Relaxed structures: amorphous Ca48La32Ti20

A learned potential made each cell by melting and quenching, and DFT then relaxed it at 0 K.

A cell of the glass, with its volume free (Ca48La32Ti20), relaxed in r2SCAN:
100
Lattice="15.3533 0 0 0 15.3533 0 0 0 15.3533" pbc="T T T"
Ca 1.971 6.638 0.132
Ca 12.049 14.421 0.07
Ca 8.632 7.51 0.153
Ca 7.194 11.532 0.243
Ca 0.781 0.213 0.889
La 11.028 10.832 0.933
La 4.543 14.671 0.873
La 8.587 15.321 0.908
Ca 3.196 10.382 1.093
Ca 5.463 5.907 1.444
Ca 13.052 2.235 1.693
Ca 14.288 5.78 1.704
La 9.179 3.547 1.833
La 5.934 2.357 1.98
Ca 14.964 9.501 2.239
Ca 1.894 3.245 2.485
La 11.209 7.656 2.655
Ca 6.22 9.136 3.03
La 13.433 12.77 2.967
La 9.57 12.793 3.106
La 1.505 12.949 3.355
Ca 5.343 12.46 3.55
Ca 2.248 6.559 3.788
La 10.879 0.434 3.946
Ti 9.254 9.889 3.924
La 11.507 4.634 3.991
La 3.562 0.512 4.103
La 7.148 15.298 4.103
Ti 11.973 10.193 4.158
La 8.337 6.435 4.459
Ca 14.965 0.47 4.638
Ca 5.056 4.262 4.908
La 14.563 4.315 4.906
La 2.417 10.015 5.031
La 13.973 7.678 5.567
Ti 7.976 12.239 5.551
Ca 8.665 2.934 5.651
Ti 10.691 8.391 5.652
La 4.853 7.85 6.115
La 12.133 13.486 6.072
Ti 10.293 11.002 6.178
La 15.08 11.746 6.169
Ti 8.015 9.455 6.298
Ti 5.636 10.827 6.27
La 3.314 13.52 6.457
Ca 2.009 2.778 6.719
Ti 1.745 7.366 6.924
Ti 5.97 13.533 6.858
Ti 12.586 10.048 6.983
Ca 12.341 1.949 7.116
Ca 9.102 14.722 7.301
Ca 5.582 1.512 7.398
Ca 11.272 5.462 7.54
Ti 0.133 9.309 7.741
Ca 7.315 5.614 7.96
Ti 2.914 9.542 8.078
Ti 7.388 11.588 8.056
Ca 15.001 5.427 8.471
La 3.71 5.698 8.546
Ti 6.39 9.144 8.537
Ca 15.333 15.258 8.467
La 9.534 8.492 8.649
Ti 1.739 11.966 8.625
Ti 4.692 11.455 8.807
La 13.307 12.304 9.066
La 10.038 11.465 9.377
La 3.611 14.473 9.563
Ca 8.979 2.601 9.732
Ti 1.549 7.982 9.8
Ca 13.026 8.417 9.903
Ti 4.358 8.478 10.145
Ti 0.201 10.347 10.185
Ca 7.136 14.377 10.288
La 11.406 14.907 10.42
Ca 1.448 2.831 10.616
Ti 2.851 10.485 10.638
Ca 12.886 3.071 10.788
Ca 5.313 2.777 10.975
La 6.69 10.624 11.237
Ca 6.899 6.762 11.274
La 0.973 13.022 11.302
Ca 10.475 5.753 11.409
Ca 3.223 5.836 12.133
Ca 14.776 6.093 12.118
Ca 12.874 11.709 12.504
Ca 9.888 9.278 12.614
Ca 14.185 0.222 12.708
Ca 2.733 0.433 13.01
Ca 1.252 9.264 13.034
La 10.228 1.482 13.124
Ca 4.3 12.48 13.075
Ca 9.333 13.124 13.113
La 6.536 0.462 13.789
Ca 7.54 4.072 13.883
Ca 5.085 8.593 13.869
Ca 0.149 3.37 14.255
Ca 13.064 8.322 14.403
Ca 11.651 4.762 14.663
La 3.873 3.126 14.872
Ca 0.185 12.279 14.998

A cell of the glass, with its volume free (Ca48La32Ti20), relaxed in r2SCAN:
100
Lattice="15.3222 0 0 0 15.3222 0 0 0 15.3222" pbc="T T T"
Ca 5.257 3.323 0.326
La 14.976 7.616 0.317
Ca 6.109 7.486 0.501
La 8.93 4.951 0.638
Ca 9.55 8.987 0.901
Ca 6.444 11.302 0.893
La 12.162 5.701 1.122
La 7.968 14.534 1.069
La 4.633 0.045 1.223
Ca 10.804 12.355 1.385
La 1.238 13.177 1.471
Ti 0.387 0.787 1.719
Ca 13.865 10.762 1.699
Ca 2.286 9.634 1.802
La 12.198 2.362 1.934
Ti 0.06 4.271 1.854
La 3.25 6.035 2.079
Ti 2.375 2.72 2.242
La 8.2 2.193 2.524
La 13.314 14.526 2.748
Ti 0.383 6.849 3.168
Ti 2.504 0.294 3.319
La 6.274 4.937 3.317
La 12.366 7.959 3.513
Ca 4.26 12.644 3.614
Ti 15.251 2.323 3.804
La 8.437 7.271 3.849
Ca 5.08 9.05 3.865
Ti 4.565 2.062 3.985
Ti 13.983 4.774 4.074
Ca 8.219 11.512 4.076
La 10.378 15.082 4.143
Ti 1.464 4.592 4.321
Ca 10.21 4.31 4.369
La 6.669 15.072 4.688
La 0.074 9.636 4.87
Ca 12.041 11.701 5.042
Ti 2.562 7.192 5.099
La 0.371 14.271 5.101
Ti 2.214 1.999 5.444
La 12.755 1.931 5.502
Ti 4.041 4.254 5.491
Ti 6.688 3.332 5.562
Ti 3.637 14.989 5.71
Ti 0.056 6.433 5.752
La 5.885 6.711 6.23
Ti 0.002 3.706 6.334
Ti 4.905 1.768 6.654
Ca 12.4 6.207 6.68
Ca 9.611 9.036 6.731
Ca 2.921 11.42 6.655
Ti 5.601 13.479 7.006
Ca 9.076 1.6 7.126
Ti 2.227 5.536 7.105
La 6.249 10.334 7.136
La 8.609 12.913 7.528
Ca 9.005 5.463 7.555
Ti 3.772 8.009 7.65
La 1.026 8.374 7.805
Ca 12 14.187 7.925
Ca 12.85 9.689 8.142
Ca 15.179 0.753 8.234
Ca 2.578 2.724 8.564
Ca 5.532 4.301 8.673
La 3.343 14.531 8.826
Ca 15.314 12.262 8.851
La 6.402 0.508 9.114
Ca 11.979 2.989 9.088
Ca 14.834 5.315 9.206
Ca 6.703 7.765 9.735
Ca 6.208 12.331 10.178
Ca 3.163 10.335 10.34
Ca 9.537 10.291 10.345
Ca 11.499 6.785 10.358
Ca 2.779 6.193 10.532
Ca 8.484 3.693 10.647
Ca 9.566 15.105 10.936
Ca 14.952 8.718 11.192
Ca 13.173 0.427 11.544
Ca 0.586 2.711 11.521
Ca 12.539 12.212 11.525
La 1.565 14.102 11.726
Ca 4.288 2.1 11.808
Ca 5.775 5.468 12.736
Ca 6.407 9.734 12.844
Ca 11.343 3.666 12.998
Ca 9.054 7.004 12.987
Ca 5.863 14.389 13.063
La 14.401 5.773 13.249
La 9.15 12.447 13.555
Ca 7.879 1.948 13.724
Ca 2.852 8.168 13.726
Ca 12.131 9.062 13.731
Ca 0.188 11.105 13.713
Ca 3.593 12.006 14.22
La 2.041 0.626 14.47
La 2.032 4.52 14.565
La 13.995 14.379 14.705
La 10.937 0.29 14.846
La 14.404 2.607 14.78

A cell of the glass, with its volume free (Ca48La32Ti20), relaxed in r2SCAN:
100
Lattice="15.3306 0 0 0 15.3306 0 0 0 15.3306" pbc="T T T"
La 10.092 2.036 0.246
Ti 2.598 12.402 0.33
La 5.649 0.929 0.684
Ti 0.202 1.111 0.686
Ti 11.38 14.104 0.75
Ca 12.322 8.448 0.882
Ti 2.641 14.953 1
Ca 9.104 5.998 1.145
Ca 2.76 3.07 1.153
Ti 13.064 11.787 1.296
Ti 13.238 2.332 1.561
La 5.692 12.966 1.567
Ti 0.502 12.975 1.745
La 14.743 4.793 1.904
La 0.307 9.811 1.944
La 3.655 10.184 1.866
Ca 9.493 11.04 1.898
Ti 13.7 14.776 1.949
Ca 2.535 6.821 2.012
Ca 5.558 4.726 2.754
Ca 6.889 8.396 2.787
Ti 11.439 0.611 3.003
Ti 2.982 13.038 3.04
La 8.283 2.339 3.089
Ti 11.64 13.151 3.225
La 8.84 14.471 3.311
Ca 11.513 4.479 3.372
Ti 13.098 10.787 3.534
La 1.347 0.296 3.638
Ca 4.755 0.593 3.925
Ca 10.79 8.32 4.286
La 13.879 1.936 4.641
La 14.746 13.303 4.607
Ca 1.82 4.21 4.727
Ca 14.464 7.355 4.731
Ca 5.984 11.411 4.715
Ca 1.618 10.47 5.214
La 4.235 7.195 5.279
La 8.144 5.46 5.486
Ca 9.767 11.626 5.781
Ca 7.329 0.034 6.347
Ca 10.366 2.32 6.257
Ca 5.073 3.34 6.267
Ca 11.873 14.452 6.268
La 13.22 10.578 6.381
La 7.898 8.377 6.642
Ca 3.667 13.576 6.576
La 11.551 5.928 6.92
Ca 1.623 1.462 7.19
La 1.732 6.793 7.471
Ca 4.194 9.769 7.746
La 14.366 4.433 7.845
Ca 0.401 13.292 8.018
La 5.638 6.64 8.201
Ca 7.031 12.05 8.281
La 12.817 8.188 8.486
Ca 7.656 3.049 8.861
Ca 9.575 14.812 9.136
Ca 13.681 0.678 9.293
Ca 0.703 9.979 9.254
Ca 5.295 0.199 9.451
Ca 3.229 3.971 9.515
Ca 9.147 6.293 9.524
La 9.911 9.832 9.593
Ca 12.418 12.31 9.622
La 11.188 2.997 9.867
Ca 3.766 12.025 10.433
Ca 1.961 0.179 10.799
La 4.07 7.483 10.812
Ca 0.508 6.883 10.904
La 6.655 9.147 10.858
La 0.069 3.249 11.29
Ca 12.406 5.989 11.296
La 6.212 5.092 11.571
Ca 7.895 12.673 11.716
Ca 0.031 12.731 11.857
Ca 7.791 1.098 12.162
Ca 13.366 9.579 12.311
La 11.455 15.013 12.425
Ti 14.651 0.761 12.814
Ti 12.587 2.596 12.793
La 9.579 4.063 12.801
La 4.452 2.288 12.853
Ca 9.423 7.891 13.225
Ca 2.603 9.839 13.389
Ca 4.352 14.001 13.436
Ca 2.58 5.044 13.545
Ca 10.766 11.521 13.788
Ti 1.802 1.338 13.87
Ti 14.845 3.059 14.381
Ca 0.05 7.332 14.499
Ca 6.548 10.593 14.464
Ti 0.75 14.155 14.549
La 12.476 4.932 14.647
Ti 13.509 13.408 14.636
Ca 5.452 7.091 14.675
Ti 13.008 0.756 14.847
La 6.861 3.631 14.755
Ti 15.288 11.449 14.83
La 8.506 14.386 15.171

A cell of the glass, with its volume free (Ca48La32Ti20), relaxed in r2SCAN:
100
Lattice="15.3326 0 0 0 15.3326 0 0 0 15.3326" pbc="T T T"
Ca 9.291 13.855 0.123
Ca 3.047 0.142 0.202
Ca 8.92 3.61 0.31
Ca 4.6 3.915 0.29
La 13.74 8.857 0.302
Ca 13.005 13.292 0.288
Ca 1.498 12.104 0.452
Ca 1.191 6.023 0.552
Ca 4.167 9.56 0.673
Ca 7.87 10.411 0.76
La 10.292 7.315 1.124
Ca 12.031 1.642 1.393
Ti 14.227 4.224 2.149
Ca 15.162 0.116 2.196
Ca 5.462 13.316 2.243
Ca 11.274 10.65 2.409
Ca 1.378 8.755 2.844
Ca 8.324 0.886 3.002
La 1.793 3.126 2.981
Ca 4.11 6.281 3.057
La 13.285 7.285 3.351
Ca 11.221 4.389 3.455
Ca 14.638 11.779 3.508
La 4.87 1.915 3.577
Ca 7.529 5.099 3.578
Ca 11.565 14.103 3.755
Ti 14.117 2.732 4.082
Ca 6.224 9.143 4.135
Ca 8.395 12.146 4.375
Ca 2.354 14.851 4.605
Ca 9.823 8.176 4.715
Ca 3.194 11.372 4.735
La 0.416 5.463 4.916
Ca 10.736 1.582 5.771
La 14.194 0.238 5.852
Ti 1.19 2.443 5.889
La 6.191 14.966 5.855
La 3.938 4.3 6.248
Ca 15.295 9.066 6.211
Ca 11.984 11.258 6.362
La 7.251 2.672 6.537
Ca 3.327 8.122 6.57
Ca 10.243 5.164 6.859
La 0.403 12.34 6.945
Ti 3.585 1.242 7.029
La 13.798 3.411 7.171
Ca 6.75 6.6 7.237
La 5.561 11.834 7.544
Ca 8.516 9.86 7.646
Ca 9.281 13.882 7.586
Ti 1.141 0.476 7.781
Ca 12.57 7.702 7.907
Ti 3.121 13.813 8.02
La 0.742 5.766 8.45
Ti 2.095 2.966 8.454
Ti 2.586 11.1 8.495
Ca 13.015 14.178 8.93
Ti 5.215 2.399 9.034
Ti 5.438 14.92 8.966
Ti 7.642 1.048 9.329
Ca 10.92 1.62 9.32
La 8.083 4.045 9.409
La 14.297 10.723 9.631
Ti 3.08 0.719 9.732
La 4.805 8.906 9.777
La 3.944 5.248 9.929
La 1.222 8.851 9.929
La 9.355 7.247 10.139
Ti 4.449 12.49 10.137
La 1.007 13.359 10.185
Ca 15.009 1.902 10.366
Ca 12.251 4.761 10.404
Ca 10.53 10.882 10.453
Ti 7.169 10.43 10.856
La 7.745 13.694 10.886
Ti 5.661 0.88 11.259
Ti 6.724 7.576 11.537
Ca 13.001 7.973 11.835
Ti 3.589 14.441 11.944
Ca 0.44 5.245 12.103
Ca 11.487 13.932 12.24
Ca 2.999 2.467 12.347
La 2.789 11.264 12.324
Ca 9.005 1.631 12.354
Ca 6.419 4.163 12.425
Ti 8.594 9.027 12.73
La 14.329 11.438 12.921
La 0.141 14.638 13.049
Ca 12.492 2.149 13.136
La 9.932 6.047 13.138
Ti 5.983 9.638 13.098
Ti 8.253 11.545 13.091
La 3.99 7.094 13.181
La 0.976 8.684 13.389
La 5.55 12.722 13.527
La 11.152 10.185 13.97
Ca 6.397 0.763 14.62
Ca 0.222 2.583 14.925
La 6.962 7.102 14.901
La 12.918 5.41 15.052

A cell of the glass, with its volume free (Ca48La32Ti20), relaxed in r2SCAN:
100
Lattice="15.3434 0 0 0 15.3434 0 0 0 15.3434" pbc="T T T"
Ti 2.087 13.315 0.086
Ti 14.014 11.467 0.225
Ca 5.977 5.315 0.257
Ca 4.303 9.937 0.294
Ca 12.806 1.114 0.525
La 12.053 5.343 0.754
Ca 9.266 3.037 1.006
Ca 8.946 7.805 1.166
Ti 15.022 13.985 1.181
Ca 10.659 11.358 1.339
Ca 6.015 1.448 1.411
La 2.873 3.322 1.411
La 5.026 13.38 1.541
Ti 2.327 0.083 1.695
La 0.769 10.752 1.993
Ca 2.728 7.044 2.089
Ca 8.873 14.513 2.109
Ca 12.966 8.516 2.754
La 12.936 13.285 2.83
Ca 15.235 1.592 3.132
Ca 6.092 7.925 3.271
Ca 14.84 5.265 3.402
La 7.439 11.249 3.487
La 10.414 5.423 3.802
Ca 11.322 1.564 3.872
La 3.608 1.366 3.996
Ca 6.567 4.253 3.994
Ca 3.843 10.689 4.21
Ca 1.532 13.51 4.164
La 9.881 9.538 4.461
Ca 0.983 8.29 5.132
Ca 5.544 13.801 5.178
La 8.005 1.116 5.305
Ca 3.12 4.98 5.292
Ca 10.211 13.211 5.545
Ca 13.62 10.902 5.567
La 8.334 7.223 5.945
Ti 6.957 10.09 6.046
Ca 14.086 14.843 6.118
Ca 13.248 3.398 6.201
Ca 12.309 7.229 6.493
La 4.681 8.151 6.57
Ca 1.358 2.116 6.747
La 9.234 3.432 6.974
La 5.009 1.445 7.121
La 2.394 13.848 7.63
La 4.54 11.283 7.834
Ca 6.073 4.738 7.858
La 7.46 12.819 7.944
Ca 9.976 10.16 8.023
Ca 11.172 0.557 8.095
Ca 0.216 5.918 8.073
Ca 0.931 10.067 8.373
Ti 7.834 0.656 8.531
Ca 12.846 12.44 8.689
Ti 5.363 14.871 9.242
Ca 6.782 8.805 9.34
Ca 12.391 4.335 9.459
La 14.764 1.344 9.609
Ca 9.539 6.413 9.629
Ca 3.294 7.02 9.659
Ti 2.741 0.276 9.907
La 3.126 3.112 9.971
La 12.894 8.604 9.971
Ti 6.063 1.96 10.186
La 0.546 13.207 10.34
La 9.2 2.482 10.433
Ti 3.861 13.218 10.562
Ca 9.962 13.46 10.61
La 3.613 10.251 11.295
Ti 7.279 15.223 11.268
Ca 6.039 5.201 11.427
Ca 0.296 4.383 11.528
La 0.226 8.272 11.487
La 6.66 12.079 11.51
Ca 9.711 9.648 11.801
Ti 4.642 0.093 12.017
Ti 1.191 0.982 12.024
La 13.354 15.136 12.213
La 12.82 6.52 12.372
La 13.081 11.532 12.403
Ti 2.28 13.952 12.792
Ca 11.883 3.006 12.913
Ca 6.464 8.374 13.183
La 7.023 2.195 13.29
Ca 9.29 5.691 13.323
La 3.443 2.682 13.504
Ca 2.96 6.575 13.529
La 1.392 10.741 13.538
Ti 4.523 12.906 13.498
Ti 15.14 13.327 13.887
La 9.747 14.966 13.94
Ti 6.588 14.597 14.07
Ca 11.883 8.944 14.546
Ti 0.955 0.373 14.761
Ca 7.742 11.538 14.809
Ti 3.895 15.22 14.772
Ca 15.235 3.77 14.878
Ti 12.638 13.453 14.969
Ca 15.173 7.62 15.253

A cell of the glass, with its volume free (Ca48La32Ti20), relaxed in r2SCAN:
100
Lattice="15.3483 0 0 0 15.3483 0 0 0 15.3483" pbc="T T T"
La 14.367 13.792 0.029
Ca 12.167 1.968 0.204
Ca 7.443 3.289 0.155
Ca 3.932 3.977 0.215
La 4.074 0.406 0.442
La 0.419 1.992 0.457
Ca 6.993 7.168 0.633
Ca 10.597 5.215 0.66
La 13.299 7.529 0.903
Ca 0.665 9.882 1.405
Ca 12.288 10.822 1.712
Ca 0.974 5.848 1.776
La 4.897 10.196 1.843
Ti 4.416 13.287 1.851
Ti 1.723 14.342 2.117
La 8.361 11.517 2.166
Ca 11.179 14.141 2.601
La 6.9 15.179 2.767
Ca 13.271 4.339 2.98
Ca 10.125 8.129 3.223
Ca 10.055 2.172 3.424
La 7.955 5.079 3.389
Ca 4.384 6.044 3.383
Ca 2.463 2.344 3.487
Ti 2.577 12.136 3.501
Ca 14.228 0.766 3.556
La 14.692 12.31 3.835
La 6.049 2.732 3.856
Ti 5.677 12.604 4.046
Ti 3.802 14.662 4.008
La 6.677 8.737 4.207
La 2.395 8.904 4.325
Ca 13.979 8.489 4.594
Ti 1.226 14.184 4.924
Ca 11.136 11.158 5.144
Ca 0.443 5.254 5.436
Ca 10.923 5.401 5.486
Ti 4.216 11.131 5.61
Ca 8.753 14.378 5.743
La 7.51 11.053 6.023
Ti 1.407 11.482 5.99
La 5.347 0.932 6.376
La 7.281 5.638 6.401
Ti 3.109 13.544 6.483
Ca 12.946 14.183 6.613
Ca 12.918 2.617 6.657
Ca 3.79 4.565 6.678
Ca 1.335 1.469 6.779
La 8.745 2.54 6.822
Ti 5.639 13.187 6.871
La 5.083 8.413 7.17
Ca 9.649 8.412 7.267
La 1.555 8.141 7.658
Ti 0.673 13.531 7.66
Ca 13.104 6.806 7.975
Ca 13.951 10.703 7.979
Ca 9.957 12.15 8.555
Ca 3.196 11.365 8.684
La 0.512 4.617 9.112
Ca 10.795 0.422 9.222
La 9.826 4.75 9.234
La 7.18 14.834 9.197
Ca 3.338 15.211 9.425
Ca 6.16 3.43 9.539
Ca 6.68 11.029 9.563
La 14.911 0.269 9.654
La 3.537 6.446 9.72
Ca 7.301 7.365 10.032
La 13.124 3.175 10.088
Ti 11.954 6.215 10.897
La 14.909 8.186 10.91
Ca 12.536 12.612 10.918
La 10.778 9.116 10.963
Ca 0.739 12.254 11.122
La 2.518 3.169 11.588
Ca 3.188 9.347 11.799
Ca 9.231 2.253 11.939
Ca 4.649 12.97 11.956
La 8.612 13.312 12.03
Ti 14.467 5.38 12.057
Ti 1.935 6.194 12.189
Ca 12.509 0.335 12.616
Ca 5.77 1.068 12.68
Ca 5.456 5.553 12.715
Ti 12.1 4.161 12.754
La 9.409 5.922 12.795
Ti 14.653 2.798 12.865
Ca 1.485 0.027 12.986
Ti 12.601 6.935 13.22
Ca 6.729 9.683 13.166
Ca 13.907 10.334 13.685
Ti 0.028 7.116 13.934
Ti 1.095 4.611 14.057
La 10.817 12.654 14.39
Ti 13.917 4.822 14.665
Ca 9.994 9.092 14.744
Ca 3.18 7.694 14.985
La 2.581 12.259 15.035
La 6.705 12.945 14.972
Ca 9.056 0.208 15.087
